Relaxed point defects in AgIn3P2Te2 (Cm)

Each is one defect in a periodic cell, named by the atoms that it adds and removes. Nearby atoms may have rearranged, and its site needn't be the most stable one. Unless it was free, the lattice is the bulk crystal's, which may come from another functional.

In in place of one Ag atom (Ag5In19P12Te12, charge +2), loosely relaxed in r2SCAN:
48
Lattice="5.9024 -6.4652 7.6067 5.9024 6.4652 7.6067 -8.5447 -6.4652 7.6225" pbc="T T T"
In -0.739 -2.134 4.047
P -0.075 -4.305 5.194
P -0.057 0.003 5.22
In 2.411 -4.241 5.411
In 2.434 0.004 5.46
Te -3.885 -4.296 7.128
Te 3.291 -2.152 7.14
Te 3.291 2.159 7.14
Ag -1.055 -4.29 7.402
Ag -1.106 -0.005 7.388
Te -0.674 -6.473 9.063
Te 6.533 -4.264 9.087
Te -0.713 -2.138 9.108
Te 6.504 -0.005 9.091
Te 6.534 4.263 9.087
In -5.148 -4.327 9.706
In 1.982 -2.15 9.734
In 1.981 2.152 9.733
In 1.989 -6.465 9.793
P 2.667 -8.628 11.022
P -4.53 -6.46 11.019
P 2.668 -4.299 11.021
P 2.664 0.002 11.021
In -1.982 -6.458 11.56
In -2.037 -2.225 11.57
In 5.203 0 11.583
In 5.163 -4.327 11.656
P -1.403 -8.595 12.821
P -1.402 -4.322 12.824
P 5.826 -2.155 12.805
P -1.401 0.005 12.797
In 8.313 -2.215 13.019
In 1.082 -8.605 13.075
In 1.083 -4.31 13.075
In 1.138 0.007 13.102
Te 1.981 -6.457 14.741
Te 2.015 -2.154 14.736
Te 9.176 0.005 14.728
Ag -2.452 -8.575 14.978
Ag -2.453 -4.355 14.98
Ag 4.844 -2.19 15.011
In -2.439 0.001 15.09
Te 5.187 -4.344 16.717
In 0.662 -6.463 17.304
In 0.755 -2.13 17.314
P 1.346 -8.62 18.601
P 1.346 -4.303 18.6
In 3.864 -4.231 19.177

Te in place of one P atom (Ag12In36P23Te25, charge +1), relaxed in r2SCAN:
96
Lattice="1.3211 12.9303 -7.6146 -1.3211 12.9303 7.6146 13.1259 0 7.5987" pbc="T T T"
P 5.375 12.933 -4.266
In 7.92 12.932 -3.662
P 1.246 8.536 -2.385
Te 1.241 12.932 -2.378
P 1.246 17.326 -2.386
In 3.747 8.598 -2.18
In 3.747 17.268 -2.18
In 4.034 12.932 -2.088
Te 4.62 6.455 -0.494
Te 4.657 10.719 -0.459
Te 11.844 12.932 -0.513
Te 4.657 15.145 -0.461
Te 4.622 19.41 -0.494
Ag 0.229 4.301 -0.202
Ag 0.209 8.582 -0.212
Ag 7.499 10.762 -0.21
Ag 7.498 15.085 -0.21
Ag 0.207 17.273 -0.215
Ag 0.228 21.548 -0.203
Ag 0.042 12.93 0.081
Te 0.648 2.132 1.439
Te 0.648 23.721 1.439
Te 0.619 6.447 1.475
Te 7.817 8.598 1.451
Te 0.627 10.7 1.494
Te 7.842 12.927 1.46
Te 0.628 15.16 1.495
Te 7.817 17.252 1.452
Te 0.618 19.407 1.474
In 3.342 2.179 2.107
In 3.315 6.474 2.105
In 10.507 8.584 2.069
In 3.316 10.78 2.14
In 10.543 12.932 2.071
In 3.317 15.085 2.139
In 10.507 17.28 2.068
In 3.315 19.392 2.104
In 3.343 23.686 2.106
P 11.178 10.749 3.343
P 11.177 15.115 3.343
P 4.009 4.323 3.384
P 11.217 6.456 3.372
P 3.996 8.618 3.394
P 4.002 12.932 3.399
P 3.996 17.247 3.394
P 11.217 19.408 3.372
P 4.01 21.542 3.384
In 13.697 10.515 3.818
In 13.696 15.349 3.816
In 6.556 4.312 3.972
In 13.756 6.402 3.957
In 6.538 8.614 3.972
In -0.693 10.779 3.99
In 6.549 12.932 3.971
In -0.694 15.084 3.989
In 6.537 17.249 3.972
In 13.755 19.46 3.956
In 6.557 21.552 3.973
P 7.146 2.155 5.198
P 7.141 6.464 5.2
P -0.085 8.647 5.226
P 7.129 10.771 5.19
P -0.074 12.932 5.191
P 7.129 15.092 5.191
P -0.084 17.215 5.226
P 7.141 19.398 5.2
P 7.147 23.708 5.198
In 9.637 2.167 5.441
In 9.633 6.464 5.436
In 9.618 10.753 5.437
In 9.617 15.109 5.439
In 9.633 19.4 5.436
In 9.637 23.697 5.439
In 2.408 8.628 5.452
In 2.415 12.932 5.46
In 2.408 17.236 5.452
Te 10.528 4.316 7.108
Te 10.517 8.621 7.111
Te 3.31 10.776 7.121
Te 10.459 12.93 7.094
Te 3.309 15.087 7.121
Te 10.515 17.243 7.111
Te 10.527 21.548 7.108
Ag 6.136 6.473 7.39
Ag 6.146 10.762 7.391
Ag -1.108 12.924 7.365
Ag 6.144 15.086 7.392
Ag 6.133 19.377 7.388
Te 6.516 8.62 9.073
Te 6.532 12.926 9.054
Te 6.514 17.233 9.071
In 9.208 8.631 9.715
In 9.212 12.932 9.725
In 9.206 17.233 9.715
P 9.902 10.78 10.993
P 9.901 15.085 10.993

P in place of one Te atom (Ag12In36P25Te23, charge -1), relaxed in r2SCAN:
96
Lattice="1.3211 12.9303 -7.6146 -1.3211 12.9303 7.6146 13.1259 0 7.5987" pbc="T T T"
P 5.323 12.933 -4.223
In 0.634 6.463 -3.632
In 7.868 12.932 -3.611
In 0.634 19.402 -3.631
P 1.227 8.63 -2.414
P 1.23 12.932 -2.421
P 1.227 17.235 -2.413
In 3.722 8.627 -2.164
In 3.724 12.932 -2.168
In 3.722 17.239 -2.165
Te 4.619 6.468 -0.493
Te 4.62 10.776 -0.492
P 11.793 12.931 -0.525
Te 4.619 15.088 -0.492
Te 4.619 19.398 -0.493
Ag 0.237 4.278 -0.192
Ag 0.224 8.621 -0.212
Ag 7.47 10.781 -0.219
Ag 0.234 12.929 -0.217
Ag 7.468 15.073 -0.219
Ag 0.223 17.234 -0.211
Ag 0.237 21.578 -0.19
Te 0.608 2.082 1.431
Te 0.608 23.78 1.428
Te 0.621 6.457 1.469
Te 7.853 8.62 1.462
Te 0.608 10.775 1.481
Te 7.866 12.928 1.458
Te 0.609 15.085 1.481
Te 7.853 17.236 1.464
Te 0.621 19.401 1.469
In 10.651 12.932 1.804
In 3.296 2.153 2.11
In 3.318 6.459 2.12
In 10.559 8.625 2.108
In 3.307 10.777 2.113
In 3.308 15.088 2.113
In 10.559 17.24 2.108
In 3.318 19.407 2.119
In 3.295 23.713 2.11
P 11.225 10.822 3.308
P 11.224 15.043 3.308
P 4.007 4.302 3.398
P 11.215 6.454 3.387
P 4.001 8.621 3.395
P 3.988 12.932 3.4
P 4 17.245 3.394
P 11.215 19.41 3.387
P 4.007 21.565 3.398
In 13.757 10.779 3.923
In 13.756 15.087 3.926
In 6.569 4.28 3.991
In 6.554 8.619 3.971
In 6.556 12.932 3.956
In 6.553 17.244 3.971
In 6.568 21.584 3.992
P 7.188 2.141 5.217
P 7.143 6.458 5.199
P -0.095 8.63 5.214
P 7.154 10.777 5.196
P 7.154 15.085 5.196
P -0.095 17.234 5.213
P 7.142 19.405 5.199
P 7.188 23.722 5.216
P -0.121 12.932 5.269
In 9.66 10.796 5.388
In 9.66 15.068 5.387
In 9.64 6.444 5.465
In 2.399 8.627 5.453
In 2.381 12.934 5.466
In 2.399 17.239 5.453
In 9.639 19.42 5.464
In 9.679 1.944 5.629
In 9.68 23.92 5.628
Te 10.521 4.278 7.121
Te 10.506 8.637 7.109
Te 3.305 10.777 7.123
Te 10.516 12.931 7.111
Te 3.307 15.089 7.122
Te 10.505 17.227 7.109
Te 10.522 21.587 7.122
Ag 6.144 6.46 7.399
Ag 6.153 10.775 7.395
Ag 6.153 15.072 7.395
Ag 6.145 19.392 7.4
Te 6.524 8.619 9.079
Te 6.522 12.926 9.089
Te 6.522 17.235 9.077
In 9.22 12.933 9.748
In 9.215 8.663 9.752
In 9.214 17.202 9.752
P 9.872 10.8 11.063
P 9.871 15.065 11.063
In 12.416 10.798 11.593
In 12.415 15.066 11.592
Ag 11.616 12.934 14.891
